Relaxed surfaces of CdHfN2 (P3m1)

Miller indices refer to the conventional cell with roughly a = 3.3 Å, c = 5.7 Å. A slab's termination, or an adsorbate's site, needn't be the most stable one. Unless it was free, the lattice is the bulk crystal's, which may come from another functional.

A (10-11) slab (6 Cd, 6 Hf and 12 N atoms), relaxed in r2SCAN with the first 8 atoms held:
24
Lattice="3.311 0 0 1.6555 6.421 0 0 0 28.7839" pbc="T T F"
N 3.311 0.649 12.631
Hf 3.311 5.783 13.057
N 1.656 4.216 13.343
Cd 3.311 2.564 13.587
N 3.311 5.79 15.197
Hf 1.656 4.502 15.622
N 3.311 2.936 15.909
Cd 1.656 1.284 16.153
N 3.312 3.19 7.68
Cd 3.305 5.26 7.933
Hf 1.658 2.015 8.062
N 3.309 0.396 8.229
N 1.657 1.895 10.126
Hf 3.312 0.547 10.445
Cd 1.654 3.889 10.834
N 3.311 5.484 10.856
N 1.656 4.477 17.821
Hf 3.311 3.245 18.148
N 1.655 1.633 18.518
Cd 1.656 6.379 18.712
N 3.312 3.161 20.411
Hf 1.655 1.805 20.564
N 3.312 0.35 21.015
Cd 3.312 5.17 21.26

A (11-20) slab (7 Cd, 7 Hf and 14 N atoms), relaxed in r2SCAN:
28
Lattice="5.7349 0 0 0 5.7452 0 0 0 24.9331" pbc="T T F"
Cd 5.094 5.503 7.272
N 0.272 3.661 7.519
N 3.749 1.355 7.554
Hf 1.986 2.533 7.748
Hf 4.899 2.654 9.01
N 0.99 1.415 9.131
N 2.95 3.598 9.159
Cd 2.766 5.725 9.155
N 3.857 1.363 10.818
N 0.058 3.605 10.801
Cd 5.692 5.741 10.778
Hf 1.978 2.656 10.869
Cd 2.908 0.019 12.467
N 1.007 1.393 12.467
Hf 4.848 2.643 12.467
N 2.931 3.631 12.467
N 3.857 1.363 14.116
Hf 1.978 2.656 14.064
N 0.058 3.605 14.132
Cd 5.692 5.741 14.156
N 0.99 1.415 15.802
N 2.95 3.598 15.775
Cd 2.766 5.725 15.778
Hf 4.899 2.654 15.923
Hf 1.986 2.533 17.185
N 3.749 1.355 17.38
N 0.272 3.661 17.414
Cd 5.094 5.503 17.661

A (10-12) slab (7 Cd, 7 Hf and 14 N atoms), relaxed in r2SCAN with the first 12 atoms held:
28
Lattice="3.311 0 0 0 8.1176 0 0 0 27.6938" pbc="T T F"
Cd 0 4.054 11.559
N 1.656 5.698 11.85
N 1.656 0.514 12.076
Hf 0 7.275 12.073
Cd 1.656 2.028 13.588
N 0 3.673 13.879
Hf 1.656 5.249 14.102
N 0 6.605 14.106
Cd 0 0.003 15.618
N 1.656 1.647 15.908
Hf 0 3.224 16.132
N 1.656 4.58 16.135
Cd 0 0.204 7.488
N 1.656 1.661 7.755
Hf 0 3.265 8.126
N 1.656 4.479 8.077
Cd 1.656 6.091 9.443
N 0 7.749 9.79
Hf 1.656 1.164 10.071
N 0 2.535 10.061
Cd 1.656 6.079 17.634
N 0 7.75 17.915
N 0 2.605 18.187
Hf 1.656 1.272 18.256
Cd 0 4.166 19.688
N 1.656 5.689 19.931
Hf 0 7.297 19.954
N 1.656 0.432 20.126

A (20-21) slab (8 Cd, 8 Hf and 16 N atoms), relaxed in r2SCAN with the first 12 atoms held:
32
Lattice="3.311 0 0 1.6555 11.8427 0 0 0 26.0508" pbc="T T F"
Hf 3.311 1.622 10.977
N 1.656 0.155 11.596
N 1.656 8.361 11.673
Cd 1.656 10.438 12.191
Hf 3.311 7.196 12.368
N 1.656 5.729 12.987
N 3.311 2.093 13.064
Cd 3.311 4.169 13.582
Hf 1.656 0.928 13.759
N 1.656 11.303 14.378
N 3.311 7.667 14.455
Cd 3.311 9.743 14.974
N 3.311 3.399 7.528
Hf 1.656 2.353 8.28
Cd 3.311 5.268 8.267
N 3.311 0.923 8.833
N 3.311 9.092 8.996
Cd 3.311 11.188 9.017
Hf 1.656 8.104 9.627
N 3.311 6.446 10.046
N 1.656 2.833 10.307
Cd 1.656 4.896 10.867
Hf 1.656 6.497 15.245
N 3.311 5.075 15.74
N 1.656 1.3 15.889
Hf 3.311 0.022 16.384
Cd 1.656 3.114 16.895
N 3.311 10.608 17.144
N 1.656 7.022 17.268
Cd 1.656 9.061 17.644
Hf 3.311 5.528 17.784
N 1.656 4.488 18.431
